Relaxed structures: Fm-3m NaCl(100) on F-43m ThNiSn(110)

6 cells of NaCl(100) on 3 of ThNiSn(110), with [011] along [1-1-2]; the film is strained by +2.1% and −3.8% in the plane and +0.5% along its normal. The learned potential PET-MAD placed the film on the substrate, for up to three pairs of terminations. DFT then relaxed up to 6 Å on each side of the interface, with the rest of the substrate held and the rest of the film rigid, and the same atoms of each slab alone.

The interface (42 Cl, 42 Na, 30 Ni, 30 Sn and 30 Th atoms), relaxed in r2SCAN+rVV10:
174
Lattice="4.6261 6.5422 0 -9.2521 6.5422 0 0 0 56" pbc="T T F"
Sn -6.945 6.664 7.528
Sn -2.319 6.664 7.528
Sn 2.307 6.664 7.528
Th -2.319 3.347 7.643
Th 2.307 3.347 7.643
Th -2.319 9.889 7.643
Ni -0.005 1.612 7.785
Ni -4.631 8.154 7.785
Ni -0.005 8.154 7.785
Th -0.003 0.032 9.859
Sn -4.626 3.307 9.897
Sn 0 3.307 9.897
Ni -2.317 4.887 9.882
Ni 2.309 4.887 9.882
Th -4.629 6.574 9.859
Th -0.003 6.575 9.859
Sn -4.626 9.849 9.897
Ni -2.317 11.429 9.882
Ni 0 1.636 12.205
Th -2.313 3.271 12.205
Th 2.313 3.271 12.205
Sn -6.939 6.542 12.205
Sn -2.313 6.542 12.205
Sn 2.313 6.542 12.205
Ni -4.626 8.178 12.205
Ni 0 8.178 12.205
Th -2.313 9.813 12.205
Th 0 0 14.518
Sn -4.626 3.271 14.518
Sn 0 3.271 14.518
Ni -6.939 4.907 14.518
Ni -2.313 4.907 14.518
Ni 2.313 4.907 14.518
Th -4.626 6.542 14.518
Th 0 6.542 14.518
Sn -4.626 9.813 14.518
Ni 0 1.636 16.831
Th -2.313 3.271 16.831
Th 2.313 3.271 16.831
Sn -6.939 6.542 16.831
Sn -2.313 6.542 16.831
Sn 2.313 6.542 16.831
Ni -4.626 8.178 16.831
Ni 0 8.178 16.831
Th -2.313 9.813 16.831
Th 0 0 19.144
Sn -4.626 3.271 19.144
Sn 0 3.271 19.144
Ni -6.939 4.907 19.144
Ni -2.313 4.907 19.144
Ni 2.313 4.907 19.144
Th -4.626 6.542 19.144
Th 0 6.542 19.144
Sn -4.626 9.813 19.144
Ni 0 1.636 21.457
Th -2.313 3.271 21.457
Th 2.313 3.271 21.457
Sn -6.939 6.542 21.457
Sn -2.313 6.542 21.457
Sn 2.313 6.542 21.457
Ni -4.626 8.178 21.457
Ni 0 8.178 21.457
Th -2.313 9.813 21.457
Th 0 0 23.77
Sn -4.626 3.271 23.77
Sn 0 3.271 23.77
Ni -6.939 4.907 23.77
Ni -2.313 4.907 23.77
Ni 2.313 4.907 23.77
Th -4.626 6.542 23.77
Th 0 6.542 23.77
Sn -4.626 9.813 23.77
Th -2.327 3.284 26.052
Sn -6.93 6.583 26.071
Sn -2.307 6.584 26.088
Sn 2.306 6.583 26.096
Ni -4.617 8.099 26.146
Ni -0.003 8.13 26.115
Th -6.903 9.833 26.077
Th -2.324 9.836 26.091
Ni 0.015 1.56 26.153
Ni 2.317 4.933 28.119
Ni -2.281 4.97 28.139
Ni -2.355 11.465 28.1
Sn -4.604 3.342 28.346
Sn -0.013 3.491 28.258
Th -4.63 6.52 28.415
Th -9.21 6.569 28.398
Th 0.007 6.633 28.447
Sn -4.648 9.844 28.439
Cl -8.223 7.485 31.141
Na 0.789 3.82 31.368
Cl -4.993 5.842 31.41
Cl 0.375 6.644 31.411
Na -3.041 11.301 31.395
Na -5.308 8.576 31.542
Na 0.042 9.485 31.488
Na -2.288 6.009 31.719
Na 3.003 7.277 31.838
Cl -2.576 8.707 31.79
Cl -5.832 11.183 31.777
Cl -1.911 3.363 31.866
Cl 0.803 3.909 34.387
Na -4.99 5.58 34.4
Na 0.391 6.645 34.426
Na -8.081 7.73 34.42
Cl -5.408 8.29 34.394
Cl 0.026 9.39 34.419
Cl -3.037 11.582 34.373
Na -1.901 3.393 34.51
Cl -2.294 6.107 34.486
Cl 3.098 7.202 34.521
Na -2.674 8.842 34.453
Na -5.751 11.02 34.458
Cl -1.906 3.385 37.232
Na 0.792 3.931 37.232
Cl -4.99 5.566 37.232
Na -2.292 6.111 37.232
Cl 0.407 6.656 37.232
Na 3.105 7.202 37.232
Cl -8.074 7.747 37.232
Na -5.376 8.292 37.232
Cl -2.677 8.837 37.232
Na 0.021 9.382 37.232
Cl -5.761 11.018 37.232
Na -3.063 11.563 37.232
Na -1.906 3.385 40.022
Cl 0.792 3.931 40.022
Na -4.99 5.566 40.022
Cl -2.292 6.111 40.022
Na 0.407 6.656 40.022
Cl 3.105 7.202 40.022
Na -8.074 7.747 40.022
Cl -5.376 8.292 40.022
Na -2.677 8.837 40.022
Cl 0.021 9.382 40.022
Na -5.761 11.018 40.022
Cl -3.063 11.563 40.022
Cl -1.906 3.385 42.812
Na 0.792 3.931 42.812
Cl -4.99 5.566 42.812
Na -2.292 6.111 42.812
Cl 0.407 6.656 42.812
Na 3.105 7.202 42.812
Cl -8.074 7.747 42.812
Na -5.376 8.292 42.812
Cl -2.677 8.837 42.812
Na 0.021 9.382 42.812
Cl -5.761 11.018 42.812
Na -3.063 11.563 42.812
Na -1.896 3.393 45.618
Cl 0.795 3.933 45.588
Na -4.98 5.573 45.618
Cl -2.289 6.113 45.588
Na 0.417 6.664 45.618
Cl 3.108 7.204 45.588
Na -8.064 7.754 45.618
Cl -5.373 8.294 45.588
Na -2.667 8.845 45.618
Cl 0.024 9.385 45.588
Na -5.751 11.025 45.618
Cl -3.06 11.565 45.588
Na 0.794 3.934 48.334
Na -2.29 6.114 48.334
Na 3.107 7.205 48.334
Na -5.374 8.295 48.334
Na 0.023 9.385 48.334
Na -3.061 11.566 48.334
Cl -1.905 3.387 48.442
Cl -4.989 5.567 48.442
Cl 0.408 6.658 48.442
Cl -8.073 7.748 48.442
Cl -2.676 8.839 48.442
Cl -5.76 11.019 48.442

The strained slab of Fm-3m NaCl(100) alone (42 Cl and 42 Na atoms), relaxed in r2SCAN+rVV10:
84
Lattice="4.6261 6.5422 0 -9.2521 6.5422 0 0 0 30.24" pbc="T T F"
Cl -1.886 3.365 6.711
Cl -4.969 5.546 6.703
Cl 0.428 6.637 6.703
Cl -8.054 7.726 6.708
Cl -2.655 8.817 6.705
Cl -5.739 10.996 6.705
Na 0.816 3.912 6.812
Na -2.269 6.093 6.815
Na 3.126 7.181 6.816
Na -5.358 8.271 6.815
Na 0.042 9.362 6.815
Na -3.041 11.541 6.815
Na -1.879 3.367 9.511
Na -4.971 5.544 9.516
Na 0.429 6.638 9.515
Na -8.049 7.728 9.515
Na -2.653 8.816 9.515
Na -5.739 10.998 9.519
Cl 0.816 3.911 9.551
Cl -2.271 6.091 9.553
Cl 3.126 7.181 9.552
Cl -5.354 8.272 9.553
Cl 0.042 9.362 9.552
Cl -3.043 11.541 9.552
Cl -1.883 3.362 12.327
Na 0.815 3.907 12.327
Cl -4.967 5.543 12.327
Na -2.269 6.088 12.327
Cl 0.43 6.633 12.327
Na 3.128 7.178 12.327
Cl -8.052 7.724 12.327
Na -5.353 8.269 12.327
Cl -2.654 8.814 12.327
Na 0.044 9.359 12.327
Cl -5.739 10.995 12.327
Na -3.04 11.54 12.327
Na -1.883 3.362 15.117
Cl 0.815 3.907 15.117
Na -4.967 5.543 15.117
Cl -2.269 6.088 15.117
Na 0.43 6.633 15.117
Cl 3.128 7.178 15.117
Na -8.052 7.724 15.117
Cl -5.353 8.269 15.117
Na -2.654 8.814 15.117
Cl 0.044 9.359 15.117
Na -5.739 10.995 15.117
Cl -3.04 11.54 15.117
Cl -1.883 3.362 17.907
Na 0.815 3.907 17.907
Cl -4.967 5.543 17.907
Na -2.269 6.088 17.907
Cl 0.43 6.633 17.907
Na 3.128 7.178 17.907
Cl -8.052 7.724 17.907
Na -5.353 8.269 17.907
Cl -2.654 8.814 17.907
Na 0.044 9.359 17.907
Cl -5.739 10.995 17.907
Na -3.04 11.54 17.907
Na -1.873 3.37 20.713
Cl 0.818 3.909 20.683
Na -4.957 5.55 20.713
Cl -2.266 6.09 20.683
Na 0.44 6.641 20.713
Cl 3.131 7.181 20.683
Na -8.041 7.731 20.713
Cl -5.35 8.271 20.683
Na -2.644 8.821 20.713
Cl 0.047 9.361 20.683
Na -5.728 11.002 20.713
Cl -3.037 11.542 20.683
Na 0.817 3.91 23.429
Na -2.267 6.091 23.429
Na 3.13 7.182 23.429
Na -5.351 8.272 23.429
Na 0.046 9.362 23.429
Na -3.038 11.543 23.429
Cl -1.882 3.364 23.537
Cl -4.966 5.544 23.537
Cl 0.431 6.635 23.537
Cl -8.05 7.725 23.537
Cl -2.653 8.815 23.537
Cl -5.737 10.996 23.537
